Relaxed structures from a DFT study of interstitial Li in GaAs (F-43m)

They can include metastable forms, forms that only their symmetry keeps from distorting, and reference structures, such as a clean host or a free molecule. Many lattices were held, and may come from another functional. Learned potentials proposed many of the starting structures, and made any amorphous part.

A supercell with the defect (220 As, 219 Ga and 1 Li atoms, charge -2), relaxed in r2SCAN:
440
Lattice="8.5021 17.0043 -14.1698 -17.0042 -14.1703 -8.5019 -5.6681 22.6724 5.6679" pbc="T T T"
As -7.086 4.251 -21.255
Ga -8.501 5.668 -19.838
Ga -5.668 8.501 -19.838
Ga -8.502 11.336 -19.837
As -9.92 4.251 -18.421
As -7.089 7.088 -18.421
As -9.92 9.919 -18.421
As -4.252 9.919 -18.42
As -7.085 12.754 -18.421
As -9.919 15.588 -18.42
Ga -11.335 0.001 -17.004
Ga -8.499 2.833 -17.005
Ga -11.337 5.669 -17.005
Ga -5.668 5.668 -17.009
Ga -8.502 8.502 -17.005
Ga -2.833 8.499 -17.005
Ga -11.336 11.337 -17.003
Ga -5.668 11.336 -17.004
Ga 0 11.335 -17.004
Ga -8.5 14.173 -17.001
Ga -2.833 14.171 -17.003
Ga -11.332 17.009 -16.999
Ga -5.663 17.004 -17.004
Ga -8.49 19.851 -16.989
Ga -11.336 22.677 -17.003
As -12.753 -1.417 -15.587
As -9.919 1.418 -15.586
As -12.752 4.251 -15.585
As -7.085 4.251 -15.586
As -9.92 7.085 -15.588
As -4.251 7.084 -15.586
As -12.753 9.918 -15.587
As -7.086 9.919 -15.587
As -1.418 9.919 -15.586
As -9.919 12.753 -15.588
As -4.252 12.753 -15.587
As 1.417 12.753 -15.587
As -12.753 15.587 -15.588
As -7.086 15.588 -15.586
As -1.416 15.585 -15.587
As 4.252 15.587 -15.588
As -9.918 18.422 -15.586
As -4.253 18.411 -15.597
As -12.753 21.254 -15.587
As -7.083 21.256 -15.567
As -9.927 24.086 -15.595
Ga -11.335 -2.834 -14.17
Ga -8.498 -0.001 -14.17
Ga -11.335 2.835 -14.17
Ga -5.654 2.822 -14.182
Ga -14.173 5.671 -14.172
Ga -8.501 5.667 -14.172
Ga -2.822 5.653 -14.182
Ga -11.337 8.502 -14.17
Ga -5.666 8.5 -14.172
Ga 0.001 8.499 -14.17
Ga -14.17 11.338 -14.17
Ga -8.502 11.337 -14.17
Ga -2.833 11.336 -14.17
Ga 2.834 11.336 -14.17
Ga -11.334 14.173 -14.168
Ga -5.666 14.174 -14.168
Ga 0 14.171 -14.17
Ga 5.669 14.171 -14.17
Ga -14.169 17.006 -14.168
Ga -8.489 17.02 -14.157
Ga -2.832 17.01 -14.171
Ga 2.834 17.005 -14.171
Ga -0.006 19.837 -14.172
Ga -11.322 19.851 -14.158
Ga -14.167 22.674 -14.169
Ga -11.33 25.508 -14.17
Ga -8.502 28.335 -14.17
Ga -5.611 19.863 -14.145
Ga -2.858 22.615 -14.147
Ga -8.474 22.729 -14.143
Ga -5.724 25.478 -14.143
As -12.754 -4.252 -12.753
As -9.92 -1.417 -12.753
As -12.753 1.417 -12.752
As -7.084 1.419 -12.753
As -4.25 4.249 -12.755
As -9.919 4.251 -12.751
As -12.754 7.084 -12.752
As -7.086 7.084 -12.753
As -1.419 7.084 -12.753
As -9.919 9.919 -12.753
As -4.252 9.919 -12.752
As 1.417 9.919 -12.752
As -12.752 12.753 -12.752
As -7.085 12.753 -12.754
As -1.417 12.753 -12.752
As 4.252 12.752 -12.753
As -15.586 15.587 -12.752
As -9.919 15.588 -12.755
As -4.252 15.589 -12.752
As 1.421 15.584 -12.753
As 7.085 15.587 -12.754
As -12.753 18.421 -12.755
As -7.083 18.442 -12.751
As -1.408 18.411 -12.75
As 4.251 18.421 -12.753
As -15.588 21.255 -12.753
As -9.9 21.257 -12.752
As 1.414 21.256 -12.754
As 7.084 21.255 -12.753
As -12.752 24.089 -12.753
As -1.437 24.086 -12.751
As 4.251 24.089 -12.753
As -4.253 26.903 -12.75
As 1.416 26.923 -12.755
As -7.083 29.756 -12.751
As -15.583 9.919 -12.749
As -4.274 21.278 -12.733
As -7.059 24.062 -12.726
As -9.926 26.931 -12.749
Ga -2.86 19.865 -11.396
Ga -8.475 25.478 -11.392
Ga -14.17 -8.502 -11.336
Ga -11.336 -5.669 -11.336
Ga -14.17 -2.834 -11.336
Ga -8.501 -2.835 -11.335
Ga -11.335 0 -11.336
Ga -5.669 -0.005 -11.335
Ga -14.171 2.835 -11.337
Ga -8.5 2.833 -11.337
Ga -11.336 5.668 -11.336
Ga -5.664 5.664 -11.34
Ga -14.17 8.504 -11.335
Ga -8.502 8.502 -11.336
Ga -2.832 8.5 -11.338
Ga -11.336 11.337 -11.335
Ga -5.668 11.337 -11.336
Ga 0 11.336 -11.336
Ga -14.17 14.17 -11.334
Ga -8.501 14.174 -11.335
Ga -2.835 14.174 -11.337
Ga 2.835 14.17 -11.337
Ga -17.004 17.004 -11.335
Ga -11.338 17.004 -11.331
Ga -5.668 17.025 -11.336
Ga 0.001 17.004 -11.341
Ga 5.668 17.005 -11.337
Ga -14.167 19.839 -11.335
Ga 2.83 19.84 -11.338
Ga -8.48 19.864 -11.279
Ga -11.317 22.672 -11.336
Li -5.665 22.669 -11.33
Ga -0.02 22.673 -11.337
Ga 5.668 22.673 -11.336
Ga -2.858 25.482 -11.279
Ga 2.831 25.505 -11.334
Ga -5.668 28.321 -11.335
Ga 0.001 28.342 -11.331
Ga -2.835 31.171 -11.335
As -15.587 -9.919 -9.918
As -12.754 -7.085 -9.921
As -15.587 -4.251 -9.919
As -9.921 -4.252 -9.919
As -12.753 -1.417 -9.92
As -7.089 -1.417 -9.915
As -15.588 1.417 -9.92
As -9.919 1.417 -9.919
As -4.25 1.418 -9.92
As -12.754 4.25 -9.919
As -7.084 4.251 -9.918
As -1.419 4.25 -9.921
As -15.588 7.084 -9.919
As -9.919 7.085 -9.918
As -4.252 7.084 -9.92
As 1.416 7.089 -9.915
As -12.752 9.919 -9.918
As -7.085 9.919 -9.919
As -1.418 9.919 -9.918
As -15.587 12.753 -9.919
As -9.918 12.753 -9.919
As -4.251 12.753 -9.919
As 1.417 12.754 -9.918
As -12.756 15.583 -9.918
As -7.085 15.589 -9.921
As -1.418 15.589 -9.918
As 4.251 15.588 -9.918
As -15.588 18.421 -9.918
As -9.929 18.412 -9.922
As -4.255 18.444 -9.923
As 1.416 18.423 -9.918
As -12.752 21.256 -9.92
As -7.068 21.278 -9.942
As -1.438 21.258 -9.923
As 4.251 21.255 -9.92
As -9.901 24.087 -9.921
As -4.274 24.069 -9.942
As 1.415 24.089 -9.92
As -7.083 26.903 -9.921
As -1.407 26.933 -9.921
As 4.252 26.923 -9.921
As -4.252 29.756 -9.919
As 1.42 29.761 -9.92
As -1.418 32.591 -9.92
As 4.252 32.591 -9.92
As 1.416 35.425 -9.919
Ga -17.004 -8.502 -8.501
Ga -14.17 -5.669 -8.502
Ga -17.004 -2.833 -8.501
Ga -11.336 -2.834 -8.502
Ga -14.17 0.001 -8.502
Ga -8.502 -0.001 -8.501
Ga -17.005 2.835 -8.502
Ga -11.336 2.834 -8.501
Ga -5.665 2.832 -8.503
Ga -14.17 5.669 -8.501
Ga -8.501 5.667 -8.502
Ga -2.832 5.665 -8.504
Ga -17.005 8.503 -8.501
Ga -11.337 8.502 -8.501
Ga -5.668 8.501 -8.503
Ga 0.001 8.502 -8.502
Ga -14.17 11.337 -8.501
Ga -8.502 11.337 -8.501
Ga -2.834 11.337 -8.502
Ga 2.834 11.336 -8.502
Ga -17.004 14.17 -8.501
Ga -11.336 14.171 -8.5
Ga -5.67 14.174 -8.504
Ga -0.002 14.174 -8.504
Ga -14.17 17.004 -8.501
Ga -8.504 17.01 -8.501
Ga -2.848 17.021 -8.515
Ga 2.832 17.008 -8.504
Ga -11.331 19.837 -8.501
Ga -5.729 19.865 -8.529
Ga -0.016 19.853 -8.515
Ga -8.478 22.617 -8.526
Ga -2.86 22.732 -8.529
Ga 2.83 22.674 -8.504
Ga -5.61 25.483 -8.526
Ga -0.005 25.509 -8.5
Ga -2.832 28.336 -8.5
Ga 2.835 28.341 -8.501
Ga 0 31.174 -8.501
Ga 2.836 34.01 -8.5
As -12.753 -9.917 -7.084
As -15.588 -7.085 -7.085
As -9.92 -7.085 -7.087
As -18.421 -4.251 -7.085
As -12.754 -4.252 -7.086
As -15.587 -1.417 -7.085
As -9.92 -1.417 -7.086
As -18.421 1.416 -7.085
As -12.754 1.417 -7.086
As -7.084 1.418 -7.085
As -15.588 4.25 -7.087
As -9.919 4.251 -7.086
As -4.25 4.252 -7.084
As -18.421 7.085 -7.085
As -12.753 7.085 -7.085
As -7.085 7.085 -7.084
As -1.418 7.085 -7.086
As -15.587 9.919 -7.086
As -9.918 9.92 -7.085
As -4.251 9.919 -7.085
As 1.416 9.919 -7.084
As -18.422 12.753 -7.086
As -12.752 12.753 -7.085
As -7.084 12.753 -7.085
As -1.416 12.753 -7.085
As -15.588 15.587 -7.086
As -9.919 15.585 -7.084
As -4.251 15.589 -7.087
As 1.417 15.588 -7.085
As -12.756 18.42 -7.084
As -7.084 18.412 -7.077
As -1.42 18.424 -7.088
As -9.929 21.258 -7.076
As -4.255 21.259 -7.109
As 1.415 21.254 -7.086
As -7.083 24.088 -7.106
As -1.408 24.087 -7.077
As -4.253 26.933 -7.075
As 1.42 26.925 -7.084
As -1.416 29.76 -7.084
As 1.416 32.591 -7.087
Ga -11.336 -5.669 -5.668
Ga -14.169 -2.834 -5.668
Ga -8.502 -2.834 -5.668
Ga -17.003 0.002 -5.665
Ga -11.335 0 -5.668
Ga -5.668 0 -5.668
Ga -19.837 2.836 -5.665
Ga -14.169 2.835 -5.665
Ga -8.502 2.833 -5.667
Ga -2.834 2.834 -5.668
Ga -17.004 5.67 -5.664
Ga -11.337 5.667 -5.665
Ga -5.667 5.667 -5.668
Ga 0 5.668 -5.669
Ga -19.838 8.503 -5.667
Ga -14.172 8.502 -5.664
Ga -8.504 8.501 -5.666
Ga -2.834 8.501 -5.668
Ga 2.835 8.502 -5.668
Ga -17.005 11.337 -5.667
Ga -11.338 11.335 -5.666
Ga -5.669 11.336 -5.667
Ga 0 11.337 -5.668
Ga -14.171 14.17 -5.668
Ga -8.503 14.17 -5.667
Ga -2.837 14.173 -5.671
Ga 2.834 14.172 -5.669
Ga -11.336 17.005 -5.668
Ga -5.674 17.004 -5.667
Ga -0.005 17.01 -5.673
Ga -8.504 19.837 -5.673
Ga -2.848 19.853 -5.684
Ga -5.668 22.673 -5.688
Ga 0 22.678 -5.667
Ga -8.49 25.494 -5.683
Ga -2.832 25.509 -5.673
Ga -5.663 28.341 -5.667
Ga 0 28.341 -5.667
Ga -2.833 31.174 -5.667
Ga 0.001 34.009 -5.668
As -9.92 -4.252 -4.251
As -12.753 -1.421 -4.254
As -7.085 -1.417 -4.252
As -9.919 1.416 -4.254
As -4.25 1.417 -4.251
As -12.755 4.251 -4.251
As -7.082 4.251 -4.255
As -1.416 4.251 -4.25
As -21.258 7.085 -4.254
As -9.92 7.086 -4.25
As -4.251 7.085 -4.25
As 1.416 7.085 -4.252
As -18.421 9.92 -4.252
As -12.752 9.919 -4.251
As -7.085 9.92 -4.251
As -1.417 9.919 -4.251
As -15.588 12.756 -4.255
As -9.918 12.753 -4.251
As -4.25 12.754 -4.25
As 1.417 12.754 -4.252
As -12.754 15.587 -4.251
As -1.418 15.588 -4.252
As -4.251 18.422 -4.254
As 1.416 18.421 -4.252
As -7.084 21.257 -4.253
As -1.419 21.254 -4.253
As -4.252 24.089 -4.254
As -15.588 1.417 -4.25
As -18.421 4.249 -4.25
As -15.586 7.083 -4.25
As -7.084 15.583 -4.246
As -9.92 18.42 -4.249
As -1.416 26.924 -4.249
As -1.417 32.592 -4.25
Ga -5.668 -2.834 -2.834
Ga -8.502 0.001 -2.834
Ga -2.834 0 -2.834
Ga -11.335 2.833 -2.829
Ga -5.668 2.834 -2.834
Ga 0.001 2.834 -2.833
Ga -14.17 5.668 -2.814
Ga -8.501 5.663 -2.835
Ga -2.834 5.668 -2.834
Ga -17.005 8.504 -2.827
Ga -11.349 8.49 -2.819
Ga -5.671 8.5 -2.831
Ga 0 8.502 -2.834
Ga -19.837 11.336 -2.832
Ga -14.175 11.336 -2.834
Ga -8.507 11.332 -2.829
Ga -2.835 11.337 -2.833
Ga -17.005 14.169 -2.834
Ga -11.338 14.168 -2.832
Ga -5.67 14.17 -2.832
Ga -0.001 14.172 -2.835
Ga -14.17 17.004 -2.834
Ga -8.503 17.005 -2.833
Ga -2.837 17.007 -2.836
Ga -11.336 19.838 -2.834
Ga -5.67 19.84 -2.838
Ga -0.003 19.841 -2.837
Ga -8.5 22.672 -2.837
Ga -2.836 22.674 -2.837
Ga -5.667 25.505 -2.838
Ga 0 25.508 -2.834
Ga -2.834 28.34 -2.834
As -7.083 1.416 -1.419
As -1.417 1.417 -1.417
As -9.91 4.252 -1.429
As -4.251 4.251 -1.417
As -12.755 7.082 -1.398
As -7.087 7.085 -1.416
As -1.417 7.085 -1.416
As -15.583 9.927 -1.424
As -9.921 9.917 -1.416
As -4.25 9.92 -1.417
As -12.752 12.752 -1.418
As -7.084 12.752 -1.416
As -1.416 12.753 -1.417
As -9.919 15.587 -1.417
As -4.25 15.587 -1.416
As -12.754 18.421 -1.417
As -7.085 18.421 -1.416
As -1.417 18.42 -1.418
As -9.919 21.256 -1.417
As -4.251 21.255 -1.417
As -7.085 24.09 -1.416
As -1.417 24.089 -1.418
As -4.252 26.923 -1.417
As -1.418 29.757 -1.417
Ga 0.001 0.001 0
Ga -2.834 2.834 0
Ga -5.671 5.667 0.001
Ga -8.517 8.49 0.013
Ga -2.835 8.502 0.001
Ga -11.349 11.322 0.013
Ga -5.671 11.334 0.002
Ga -14.172 14.167 0.001
Ga -8.504 14.168 0.002
Ga -2.834 14.171 0.001
Ga -11.336 17.003 0
Ga -5.668 17.005 0.001
Ga -8.502 19.839 0
Ga -2.834 19.839 0
Ga -5.668 22.673 0
Ga -2.834 25.507 -0.001
As -9.92 12.752 1.415
As -4.25 12.753 1.417
As -12.754 15.587 1.415
As -7.085 15.587 1.416
As -9.92 18.421 1.417
As -4.251 18.42 1.417
As -7.085 21.255 1.416
As -4.251 24.09 1.417
Ga -2.834 11.338 2.835
Ga -5.667 14.171 2.836
Ga -8.502 17.004 2.834
Ga -5.668 19.84 2.834
